Relaxed structures: amorphous SiO2/HfO2 with an oxide layer of 75% Ga and 25% Po

Each slab has the added oxide between SiO2 below and HfO2 above. Learned potentials melted, quenched and relaxed it. DFT then relaxed only its middle, for up to 12 steps.

A slab (Ga6Hf24O109Po2Si24), relaxed in r2SCAN:
165
Lattice="10.5 0 0 0 10.5 0 0 0 29" pbc="T T F"
O 3.889 1.062 5.449
O 4.682 3.587 5.365
O 5.248 6.187 5.443
O 7.399 4.626 5.477
O 4.439 8.883 5.54
O 2.062 2.992 5.802
O 0.279 1.008 5.882
Si 5.783 4.693 5.861
Si 3.622 2.554 6.088
O 9.86 3.636 6.053
O 8.658 9.953 6.138
O 9.553 6.292 6.211
Si 5.192 7.603 6.237
Si 4.602 10.347 6.247
O 6.201 0.14 6.414
Si 0.587 2.57 6.374
Si 8.778 4.847 6.378
O 6.732 8.081 6.514
O 0.325 8.695 6.649
Si 10.162 10.208 6.679
Si 7.301 9.563 6.917
Si 10.303 7.266 7.303
O 5.727 4.439 7.453
O 4.367 7.405 7.608
O 3.867 2.398 7.708
O 4.069 10.345 7.792
O 8.222 4.952 7.924
O 1.017 6.368 7.919
O 0.714 2.523 7.99
O 10.142 0.188 8.233
O 9.318 7.638 8.547
O 7.586 9.566 8.52
Si 6.739 4.906 8.611
Si 4.22 1.172 8.734
Si 10.347 1.604 9.001
Si 4.479 6.776 9.081
O 8.979 2.399 9.319
O 5.935 6.134 9.276
Si 1.728 6.722 9.335
O 3.16 5.922 9.417
Si 8.496 8.693 9.543
O 5.545 1.46 9.559
O 1.971 8.34 9.55
O 3.255 0.368 9.892
O 6.923 3.897 9.854
O 4.481 8.2 9.907
Si 3.245 9.209 10.2
O 0.453 1.197 10.482
Si 8.061 2.976 10.532
O 0.788 6.067 10.451
O 9.205 9.808 10.497
O 7.593 7.868 10.591
Si 5.964 1.005 11.105
O 7.363 1.76 11.321
O 6.128 9.932 11.263
Si 10.196 0.105 11.495
O 8.912 3.777 11.622
O 3.149 9.196 11.813
Si 6.813 8.56 11.862
O 4.838 1.536 12.132
Si 0.648 6.061 12.054
O 0.616 9.43 12.075
Po 3.116 2.572 12.198
O 9.578 6.202 12.476
O 5.721 7.569 12.504
O 1.689 7.114 12.642
O 0.729 4.511 12.664
Si 1.901 8.726 12.703
O 9.71 0.933 12.8
Si 9.532 4.582 12.87
O 7.865 9.036 12.998
O 4.085 3.999 13.153
O 2.35 1.526 13.637
O 2.211 9.092 14.211
O 8.916 4.285 14.291
Si 9.494 0.973 14.434
Po 5.037 7.773 14.546
Ga 8.218 8.715 14.707
O 7.972 1.27 14.788
O 6.1 6.032 14.845
O 3.511 6.269 14.847
Hf 4.542 4.484 15.025
O 9.797 9.862 15.01
O 0.103 1.855 15.209
O 8.762 7.038 15.233
O 5.071 0.641 15.298
Ga 1.92 1.908 15.446
O 6.347 3.584 15.487
Ga 1.079 9.463 15.557
Hf 7.73 5.126 15.75
O 3.148 3.236 15.767
O 6.744 8.754 15.856
Hf 6.517 1.624 16.164
O 2.204 0.227 16.353
O 3.854 8.335 16.366
Ga 4.017 10.165 16.416
O 0.909 7.86 16.472
Hf 2.628 6.618 16.839
Ga 9.741 7.214 16.759
O 4.298 5.283 17.121
O 9.438 5.418 17.145
O 1.615 4.935 17.344
O 7.744 0.49 17.423
O 6.968 5.662 17.523
O 5.001 2.414 17.617
O 8.621 2.971 17.636
O 1.529 2.382 17.706
O 5.167 10.29 17.854
Hf 3.279 3.536 17.963
Hf 10.43 3.715 18.018
Hf 6.884 9.09 17.999
O 8.7 7.859 18.166
O 2.672 7.305 18.664
Hf 5.278 5.829 18.913
O 5.923 7.651 18.908
Hf 8.402 5.963 19.027
Hf 8.32 1.473 19.138
Hf 5.098 1.185 19.346
Hf 1.536 1.187 19.447
O 0.486 9.897 19.383
O 3.316 2.126 19.51
O 10.26 2.105 19.482
Ga 1.927 8.693 19.462
O 6.69 2.284 19.598
O 3.659 4.752 19.563
O 10.056 4.918 19.585
O 3.132 10.122 19.686
O 6.988 10.218 19.696
O 6.856 4.999 19.792
O 1.599 3.252 21.331
O 5.098 3.252 21.33
O 8.593 3.254 21.333
O 1.608 8.503 21.327
O 5.11 8.502 21.332
O 8.604 8.504 21.328
O 1.601 0.532 21.521
O 5.102 0.53 21.528
O 8.601 0.534 21.524
O 1.603 5.781 21.525
O 5.105 5.782 21.527
O 8.603 5.782 21.526
Hf 3.352 4.668 21.812
Hf 6.852 4.667 21.815
Hf 10.351 4.668 21.814
Hf 3.352 9.918 21.811
Hf 6.852 9.918 21.814
Hf 10.351 9.919 21.806
Hf 1.599 2.003 22.914
Hf 5.099 2.006 22.916
Hf 8.599 2.004 22.918
Hf 1.605 7.256 22.913
Hf 5.107 7.255 22.917
Hf 8.605 7.255 22.914
O 3.346 0.86 23.337
O 6.85 0.857 23.342
O 10.351 0.857 23.338
O 3.348 3.303 23.288
O 6.842 3.3 23.291
O 10.344 3.3 23.287
O 3.354 6.111 23.337
O 6.856 6.108 23.342
O 10.356 6.109 23.341
O 3.357 8.554 23.288
O 6.858 8.551 23.29
O 10.355 8.551 23.28

A slab (Ga6Hf24O109Po2Si24), relaxed in r2SCAN:
165
Lattice="10.5 0 0 0 10.5 0 0 0 29" pbc="T T F"
O 6.951 3.549 5.323
O 6.337 0.711 5.392
O 8.089 6.135 5.648
O 4.456 2.57 5.693
O 9.718 8.455 5.705
Si 6.037 2.273 5.834
O 7.079 8.586 5.875
O 1.895 8.942 5.857
O 0.237 0.528 6
Si 8.378 7.651 6.24
O 2.039 2.406 6.33
Si 7.242 4.876 6.295
Si 0.393 9.435 6.299
Si 6.135 9.835 6.314
O 3.613 6.975 6.384
O 4.548 9.423 6.364
O 5.799 5.492 6.689
Si 3.227 8.515 6.712
O 9.952 2.892 6.821
Si 0.662 1.818 6.906
Si 3.451 2.865 6.949
O 3.433 4.455 7.231
Si 4.321 5.8 7.255
O 6.229 2.314 7.432
O 8.01 4.345 7.64
O 8.595 7.397 7.828
O 6.647 10.227 7.811
O 0.296 9.447 7.912
Si 8.977 3.139 8.103
O 2.76 8.645 8.286
Si 6.831 1.205 8.432
O 3.767 2.085 8.366
O 0.946 1.65 8.517
O 8.358 1.677 8.534
O 4.397 6.359 8.751
Si 1.286 8.733 8.973
O 0.512 7.299 9.15
Si 9.375 7.317 9.246
Si 2.388 1.995 9.343
O 9.706 3.635 9.469
O 6.133 1.307 9.882
O 2.381 3.48 9.972
O 8.909 5.995 10.039
O 6.495 7.497 9.968
Si 5 6.949 10.123
O 8.85 8.539 10.199
O 1.181 9.367 10.404
O 2.532 0.977 10.611
Si 9.663 4.727 10.67
O 4.157 8.185 10.807
Si 7.457 8.315 11.01
O 0.702 5.163 11.055
O 4.972 5.769 11.241
Si 6.752 0.853 11.312
O 6.768 9.729 11.335
O 8.275 1.36 11.402
Si 1.797 4.009 11.379
Si 1.676 10.413 11.497
O 1.034 2.817 12.13
O 9.007 4.24 12.081
O 7.654 7.423 12.345
O 2.945 4.578 12.365
Si 3.914 8.518 12.379
O 0.492 0.219 12.52
O 5.863 1.463 12.539
O 2.63 9.521 12.498
Si 4.131 5.612 12.615
Ga 9.296 0.773 12.729
O 3.487 7.068 13.045
Ga 10.287 3.447 13.259
O 4.977 9.216 13.325
O 8.606 9.876 13.717
Po 6.904 4.045 13.823
O 5.162 5.1 13.762
Ga 5.053 0.468 13.859
O 9.104 2.171 13.999
Ga 8.182 7.491 14.034
O 0.351 4.68 14.447
O 3.586 1.365 14.479
O 8.005 5.643 14.615
Po 1.241 8.456 14.653
O 9.959 7.407 14.871
O 0.956 2.069 14.983
Si 7.688 10.001 15.039
O 6.318 0.325 15.18
Si 2.317 1.377 15.421
O 7.414 8.426 15.401
O 6.477 3.521 15.671
Ga 9.79 1.837 15.822
Hf 9.778 5.373 15.812
O 1.886 10.266 15.797
O 2.083 7.216 15.852
O 8.572 0.331 16.216
O 9.077 3.472 16.395
O 2.672 1.9 17.014
O 0.191 1.353 17.531
Hf 7.242 3.755 17.524
O 8.4 5.563 17.544
O 0.425 5.653 17.497
O 5.915 5.386 17.732
O 6.508 1.794 17.842
O 2.96 5.129 17.843
O 0.657 8.763 17.757
O 3.125 8.792 17.829
O 5.927 8.801 17.766
O 8.444 8.673 17.856
Hf 7.293 10.365 17.901
Hf 2.052 7.018 17.97
Hf 1.93 10.44 17.951
Ga 2.266 3.438 18.134
Hf 7.193 7.108 18.134
O 3.632 0.313 19.115
O 8.796 3.476 19.077
Hf 4.602 5.205 19.228
Hf 9.847 5.327 19.18
Hf 4.58 8.84 19.239
O 8.752 0.197 19.275
Hf 5.056 1.792 19.302
Hf 9.946 1.838 19.276
O 3.689 3.266 19.291
Hf 9.88 8.769 19.257
O 3.583 6.99 19.41
O 0.898 3.496 19.477
O 8.741 6.975 19.585
O 0.852 0.045 19.714
O 6.131 3.613 19.678
O 0.815 6.991 19.682
O 6.11 10.474 19.717
O 6.051 7.069 19.751
O 4.966 1.782 21.358
O 10.218 1.782 21.351
O 4.967 5.282 21.358
O 10.218 5.283 21.352
O 4.968 8.781 21.358
O 10.218 8.781 21.353
O 2.246 8.777 21.549
O 2.245 1.777 21.553
O 7.493 1.777 21.553
O 2.245 5.277 21.551
O 7.494 5.278 21.552
O 7.496 8.777 21.553
Hf 1.133 0.027 21.837
Hf 6.382 0.026 21.842
Hf 1.133 3.527 21.836
Hf 6.381 3.528 21.842
Hf 1.133 7.027 21.835
Hf 6.382 7.027 21.842
Hf 3.718 1.776 22.942
Hf 8.97 1.777 22.937
Hf 3.717 5.277 22.942
Hf 8.969 5.277 22.938
Hf 3.717 8.776 22.941
Hf 8.97 8.775 22.939
O 5.013 0.029 23.314
O 10.265 0.031 23.309
O 5.014 3.529 23.316
O 10.265 3.528 23.308
O 5.013 7.03 23.316
O 10.266 7.03 23.31
O 2.573 0.027 23.364
O 7.825 0.027 23.365
O 2.572 3.528 23.364
O 7.825 3.528 23.364
O 2.572 7.027 23.363
O 7.824 7.026 23.366

A slab (Ga6Hf24O109Po2Si24), relaxed in r2SCAN:
165
Lattice="10.5 0 0 0 10.5 0 0 0 29" pbc="T T F"
O 7.549 8.555 5.236
O 9.002 6.321 5.417
O 10.416 8.448 5.373
O 5.518 10.246 5.58
O 6.22 2.295 5.768
Si 8.935 7.883 5.777
O 3.552 1.296 5.878
O 8.865 1.651 5.961
O 2.024 6.709 6.03
O 2.268 9.375 5.989
O 0.997 1.225 6.106
O 8.237 4.099 6.227
O 0.493 4.634 6.176
Si 5.123 1.172 6.258
Si 1.264 8.144 6.277
Si 6.49 9.203 6.315
Si 9.44 5.14 6.446
Si 2.34 0.419 6.512
Si 7.66 2.62 6.48
Si 10.136 1.412 6.931
Si 1.809 5.321 6.896
O 3.163 4.462 7.198
O 5.609 8.139 7.17
O 8.773 8.165 7.386
O 7.305 10.165 7.363
O 9.89 0.076 7.809
O 0.75 8.021 7.826
O 5.156 1.197 7.896
O 9.471 5.821 7.923
O 10.246 2.674 7.959
O 2.434 0.303 8.121
O 7.465 2.416 8.084
Si 8.641 9.618 8.088
O 1.423 5.681 8.449
O 5.323 3.706 8.596
Si 4.047 4.688 8.59
O 4.529 6.225 8.602
Si 0.167 6.698 8.622
Si 5.025 7.752 8.646
Si 6.013 2.256 8.793
O 3.753 8.69 9.063
Si 2.892 10.021 9.454
Si 10.226 2.826 9.579
O 6.241 7.798 9.687
O 8.424 9.34 9.658
O 1.286 2.666 10.03
O 3.29 4.434 9.976
O 9.725 4.265 10.122
O 10.402 6.773 10.225
O 3.733 0.597 10.349
O 9.35 1.702 10.327
O 6.242 1.851 10.314
O 1.626 9.61 10.388
Si 7.286 8.634 10.599
Si 2.219 3.664 10.879
Si 10.322 5.399 11.131
O 6.373 9.826 11.206
Si 6.399 0.864 11.586
O 1.326 4.843 11.581
O 7.929 7.73 11.729
Si 3.553 1.207 11.847
Si 9.367 1.392 11.938
O 3.101 2.763 11.888
Si 1.227 9.88 11.955
O 10.258 0.047 12.095
O 7.775 1.233 12.367
O 6.113 4.889 12.363
O 5.062 1.165 12.506
O 9.476 5.514 12.503
O 2.407 0.356 12.585
O 10.031 2.578 12.771
Po 3.729 6.376 12.788
O 1.33 8.545 12.826
Hf 7.353 6.424 13.117
O 5.432 7.309 13.057
Ga 9.649 4.027 13.77
Po 5.957 3.601 13.875
O 3.925 4.655 13.864
O 7.881 4.327 14.136
O 2.752 6.843 14.487
Hf 1.178 8.37 14.824
O 7.427 7.012 14.93
O 10.44 6.951 15.093
O 0.223 4.175 15.245
O 10.333 9.74 15.308
O 5.734 4.678 15.542
Hf 3.703 5.346 15.983
O 4.832 7.2 16.079
O 0.825 1.41 16.213
O 3.07 3.484 16.343
Si 10.091 0.409 16.396
O 8.625 1.1 16.361
Ga 1.326 3.078 16.376
O 2.326 8.915 16.47
Hf 10.378 5.767 16.602
Hf 6.704 6.161 16.581
O 2.048 5.875 17.036
Ga 4.076 8.515 17.017
O 8.515 5.539 17.056
Ga 7.531 1.664 17.734
O 6.242 2.892 17.764
O 4.94 5.311 17.785
O 5.148 9.755 17.856
O 10.364 10.192 17.924
O 0.603 3.936 17.981
O 0.153 7.182 18.122
O 6.456 7.256 18.3
Hf 1.512 8.899 18.473
O 3.274 7.735 18.722
O 7.516 0.13 18.816
Ga 1.92 5.187 18.765
Ga 6.875 8.941 18.843
O 8.772 2.11 19.043
O 2.627 10.406 19.129
Hf 5.113 3.641 19.22
Hf 4.822 6.661 19.539
Hf 9.458 0.143 19.724
Hf 9.925 3.533 19.721
O 3.444 4.89 19.655
Hf 4.453 10.443 19.682
O 8.709 5.113 19.75
Hf 9.539 6.88 19.795
O 8.487 8.593 19.766
O 5.229 1.727 20.017
O 5.976 5.111 20.213
O 0.709 5.346 20.173
O 5.552 8.687 20.22
O 0.517 8.759 20.198
O 0.346 1.655 20.254
O 4.557 3.441 21.843
O 9.81 3.444 21.833
O 4.559 6.938 21.842
O 9.81 6.937 21.832
O 4.562 10.438 21.841
O 9.813 10.436 21.832
O 1.837 3.433 22.034
O 7.084 3.437 22.038
O 1.837 6.933 22.037
O 7.086 6.936 22.038
O 1.84 10.433 22.031
O 7.087 10.436 22.033
Hf 0.727 1.682 22.317
Hf 5.974 1.685 22.326
Hf 0.724 5.183 22.319
Hf 5.972 5.187 22.328
Hf 0.727 8.682 22.317
Hf 5.975 8.686 22.326
Hf 3.308 3.432 23.427
Hf 8.562 3.436 23.42
Hf 3.309 6.932 23.427
Hf 8.563 6.934 23.421
Hf 3.31 10.432 23.424
Hf 8.563 10.434 23.418
O 2.163 1.681 23.848
O 4.605 1.686 23.798
O 7.418 1.685 23.848
O 9.857 1.688 23.786
O 2.162 5.18 23.849
O 4.603 5.187 23.801
O 9.856 5.188 23.794
O 2.163 8.684 23.848
O 4.605 8.685 23.797
O 7.417 8.687 23.849
O 9.857 8.684 23.789
O 7.415 5.186 23.851

A slab (Ga6Hf24O109Po2Si24), relaxed in r2SCAN:
165
Lattice="10.5 0 0 0 10.5 0 0 0 29" pbc="T T F"
O 5.884 4.93 5.325
O 6.747 2.186 5.412
O 7.482 9.965 5.478
O 4.007 6.961 5.61
O 6.456 7.503 5.623
O 4.28 2.982 5.774
O 2.08 8.963 5.818
O 2.395 1.121 5.894
O 1.597 6.34 5.947
Si 5.82 3.424 5.981
O 1.711 3.65 5.978
Si 5.43 6.338 6.053
Si 7.099 0.85 6.278
Si 2.645 7.499 6.299
O 8.898 7.745 6.336
Si 7.484 8.54 6.289
Si 2.865 2.581 6.414
O 9.919 5.189 6.397
Si 1.023 4.974 6.589
Si 1.762 10.338 6.648
O 0.201 0.15 6.978
O 5.765 0.5 7.178
Si 9.241 6.435 7.226
O 8.332 1.097 7.298
O 6.34 3.605 7.522
O 5.428 6.012 7.668
O 7.07 8.876 7.837
O 7.943 5.783 7.918
O 2.886 7.628 7.904
O 3.097 2.569 8.014
Si 9.657 0.679 8.108
O 2.472 10.2 8.092
O 1.308 4.886 8.191
Si 6.574 5.019 8.305
O 10.321 6.966 8.348
Si 6.027 9.979 8.428
Si 3.154 8.936 8.826
O 10.076 2.051 8.902
O 4.735 9.194 8.956
Si 0.367 5.659 9.229
O 9.747 10.067 9.309
O 6.844 0.177 9.59
Si 3.235 2.897 9.606
O 9.743 4.572 9.748
O 3.94 4.336 9.816
O 6.339 5.168 9.896
O 4.325 1.803 10.148
Si 9.453 2.983 10.087
O 2.426 8.622 10.226
O 7.909 2.441 10.311
O 1.332 6.129 10.423
O 1.929 2.953 10.582
Si 4.889 5.326 10.636
O 4.035 6.721 10.628
Si 7.418 0.966 10.859
Si 2.506 7.164 10.91
Si 9.923 9.823 10.932
O 9.787 8.254 11.268
O 8.636 0.149 11.549
O 9.976 2.755 11.619
O 0.811 10.38 11.61
Si 4.631 1.451 11.709
O 6.157 0.899 11.88
O 3.487 0.371 12.079
O 5.195 5.208 12.21
O 2.007 7.261 12.438
Po 1.057 3.55 12.485
O 4.65 2.789 12.597
Ga -0.001 7.201 12.553
Si 1.962 0.315 12.687
O 9.906 5.516 12.854
O 1.587 1.802 13.233
Si 5.548 3.994 13.26
O 7.175 3.928 13.356
Po 6.276 8.238 13.441
O 2.117 9.893 14.007
O 4.485 7.708 14.085
O 7.839 7.048 14.191
O 0.21 8.073 14.155
Hf 8.61 4.881 14.37
Hf 2.452 7.774 14.469
O 10.062 3.506 14.609
O 6.718 9.707 14.629
O 4.959 4.262 14.706
O 4.357 0.835 15.202
O 1.844 6.081 15.333
Ga 9.282 7.837 15.258
Ga 5.959 0.442 15.806
O 9.754 6.11 15.932
Hf 2.67 0.26 16.013
O 1.705 1.917 15.995
O 6.875 2.055 16.151
Ga 0.264 2.876 16.195
Ga 5.911 3.753 16.154
O 7.489 4.848 16.151
O 2.609 8.631 16.155
O 8.736 9.015 16.421
Si 0.801 5.928 16.552
O 0.812 4.421 17.217
O 4.823 3.98 17.566
O 1.244 10.22 17.64
O 6.475 10.465 17.582
O 9.757 2.332 17.715
O 0.945 7.056 17.712
O 3.808 10.201 17.666
O 6.551 7.214 17.772
Hf 7.822 1.668 17.972
Hf 7.814 8.815 18.13
Hf 7.713 5.506 18.156
O 3.671 6.865 18.235
Hf 2.569 8.531 18.216
O 7.249 3.507 18.372
O 8.845 0.007 18.846
O 8.917 7.29 18.84
Hf 0.273 0.145 19.234
Hf 0.329 3.754 19.223
O 9.252 4.837 19.213
Hf 4.973 0.097 19.288
Hf 5.376 3.346 19.306
Hf 5.182 7.245 19.343
O 4.095 1.855 19.424
Ga 0.115 6.921 19.484
O 6.609 1.61 19.716
O 6.265 5.42 19.73
O 1.038 1.899 19.801
O 1.267 5.404 19.845
O 1.039 8.727 19.765
O 3.9 8.888 19.772
O 6.477 8.915 19.787
O 0.02 0.088 21.455
O 5.272 0.086 21.457
O 0.017 3.576 21.465
O 5.268 3.575 21.459
O 0.019 7.074 21.455
O 5.27 7.076 21.452
O 2.545 0.079 21.646
O 2.541 7.072 21.643
O 7.795 0.082 21.653
O 2.542 3.575 21.659
O 7.793 3.579 21.662
O 7.792 7.08 21.65
Hf 1.425 1.826 21.945
Hf 6.677 1.829 21.947
Hf 1.425 5.323 21.944
Hf 6.677 5.328 21.942
Hf 1.429 8.826 21.932
Hf 6.68 8.83 21.94
Hf 4.011 0.075 23.036
Hf 9.264 0.08 23.04
Hf 4.012 3.573 23.042
Hf 9.261 3.578 23.048
Hf 4.01 7.073 23.032
Hf 9.261 7.079 23.037
O 0.053 1.825 23.419
O 5.301 1.827 23.416
O 0.051 5.33 23.416
O 5.301 5.327 23.408
O 0.053 8.83 23.399
O 5.301 8.827 23.404
O 2.862 1.821 23.471
O 8.113 1.828 23.476
O 2.863 5.328 23.468
O 8.111 5.334 23.47
O 2.862 8.823 23.457
O 8.114 8.829 23.468

A slab (Ga6Hf24O109Po2Si24), relaxed in r2SCAN:
165
Lattice="10.5 0 0 0 10.5 0 0 0 29" pbc="T T F"
O 0.84 8.941 5.353
O 9.098 7.178 5.595
O 3.725 9.862 5.616
O 5.346 7.885 5.672
O 6.382 10.398 5.806
O 1.665 0.791 5.919
O 8.989 4.465 5.857
O 8.192 1.866 6.012
O 4.191 5.452 6.048
O 2.261 3.598 6.084
O 6.791 5.821 6.072
Si 9.937 8.491 6.131
Si 2.143 9.735 6.057
Si 5.168 9.394 6.239
O 8.937 9.77 6.221
Si 8.383 5.905 6.342
Si 7.77 0.373 6.52
Si 5.375 6.476 6.47
Si 1.586 2.216 6.682
Si 9.028 3.075 6.709
O 0.037 2.566 6.888
Si 2.922 4.879 6.876
O 1.899 6.135 7.115
O 2.336 8.826 7.418
O 10.449 7.977 7.586
Si 1.474 7.513 7.894
O 5.347 9.317 7.868
O 8.534 5.994 7.967
O 7.542 0.557 8.116
O 2.355 1.893 8.068
O 5.153 6.781 8.067
O 8.458 3.424 8.207
O 3.437 4.273 8.306
Si 5.214 8.133 8.983
Si 2.932 2.97 9.121
Si 8.52 4.809 9.077
O 9.988 0.732 9.446
Si 8.357 0.522 9.517
O 1.562 7.297 9.49
O 1.703 3.593 9.927
O 9.892 4.767 9.914
O 3.886 8.312 9.909
O 4.021 2.284 10.082
O 6.367 7.889 10.076
O 7.339 4.989 10.162
O 8.148 9.604 10.188
O 7.728 1.547 10.622
Si 2.688 7.481 10.641
Si 0.34 0.939 10.834
Si 0.399 3.874 10.767
O 1.946 1.02 10.857
Si 7.298 8.655 11.149
O 3.165 6.073 11.205
O 10.331 2.436 11.3
Si 3.312 1.72 11.443
Si 6.908 4.697 11.697
O 5.417 4.176 11.775
O 10.497 10.177 11.801
O 8.381 7.76 11.874
O 2.082 8.387 11.898
O 0.815 4.796 12.023
O 4.081 0.444 12.085
Si 7.683 1.921 12.183
O 6.298 9.446 12.233
O 7.948 3.527 12.289
Ga 3.77 4.745 12.255
O 3.075 2.982 12.434
Si 0.877 9.171 12.745
O 6.225 1.58 12.808
O 7.087 5.842 12.825
Si 5.454 0.176 12.889
O 8.67 1.381 13.343
Ga 9.003 7.083 13.402
O 0.053 8.043 13.545
Si 0.848 4.494 13.59
O 4.498 6.15 13.566
O 1.693 10.137 13.798
O 0.634 2.892 13.916
O 9.894 5.107 14.09
O 2.224 4.958 14.228
Po 3.868 8.016 14.161
O 5.062 10.267 14.444
Hf 9.111 2.942 14.496
Ga 1.41 1.241 14.614
Hf 6.244 5.752 14.666
O 7.483 4.118 14.919
O 8.053 6.881 14.961
O 5.42 7.58 15.488
O 10.283 1.26 15.579
O 2.926 1.535 15.632
O 2.712 7.314 15.58
O 4.711 4.673 15.809
Ga 3.047 5.479 15.77
Ga 8.694 5.471 15.938
O 9.584 3.807 16.332
Po 4.633 0.794 16.355
O 3.816 9.517 16.955
O 7.104 5.755 17.137
O 9.897 6.304 17.216
O 1.959 5.505 17.321
O 1.237 9.634 17.415
O 6.444 9.606 17.391
Hf 0.073 0.916 17.508
O 6.227 2.767 17.467
Hf 5.183 8.054 17.54
O 1.251 2.693 17.593
Ga 5.448 4.45 17.591
O 9.259 9.813 17.801
Hf 0.179 4.43 17.863
O 4.673 6.143 17.939
Hf 10.408 8.117 17.951
O 9.146 1.892 18.363
O 3.704 1.003 18.497
O 3.866 4.05 18.797
Hf 2.637 9.723 18.822
Hf 7.5 2.685 18.984
Hf 2.977 5.991 19.035
Hf 7.843 6.073 19.018
O 3.684 8.03 19.018
Hf 7.62 9.569 18.951
Hf 2.581 2.585 19.075
O 9.038 4.475 19.061
O 8.915 7.809 19.227
O 6.423 7.84 19.342
O 1.21 7.83 19.398
O 1.272 0.806 19.468
O 6.751 0.86 19.526
O 6.479 4.516 19.496
O 1.396 4.427 19.556
O 2.437 2.625 21.127
O 7.685 2.636 21.119
O 2.439 6.131 21.126
O 7.689 6.122 21.119
O 2.435 9.628 21.127
O 7.683 9.624 21.118
O 5.159 2.63 21.314
O 10.411 2.63 21.313
O 5.162 6.128 21.311
O 10.414 6.13 21.318
O 5.158 9.63 21.314
O 10.409 9.63 21.313
Hf 1.028 0.879 21.609
Hf 6.275 0.879 21.602
Hf 1.031 4.379 21.609
Hf 6.282 4.379 21.604
Hf 1.03 7.88 21.611
Hf 6.278 7.879 21.601
Hf 3.697 2.627 22.709
Hf 8.944 2.629 22.703
Hf 3.699 6.127 22.707
Hf 8.943 6.127 22.705
Hf 3.693 9.627 22.71
Hf 8.942 9.627 22.702
O 2.402 0.878 23.081
O 4.845 0.879 23.134
O 7.652 0.88 23.067
O 10.092 0.878 23.131
O 2.408 4.38 23.079
O 4.849 4.378 23.132
O 7.655 4.381 23.08
O 10.096 4.377 23.133
O 2.405 7.88 23.083
O 4.847 7.877 23.13
O 7.653 7.876 23.071
O 10.094 7.88 23.134
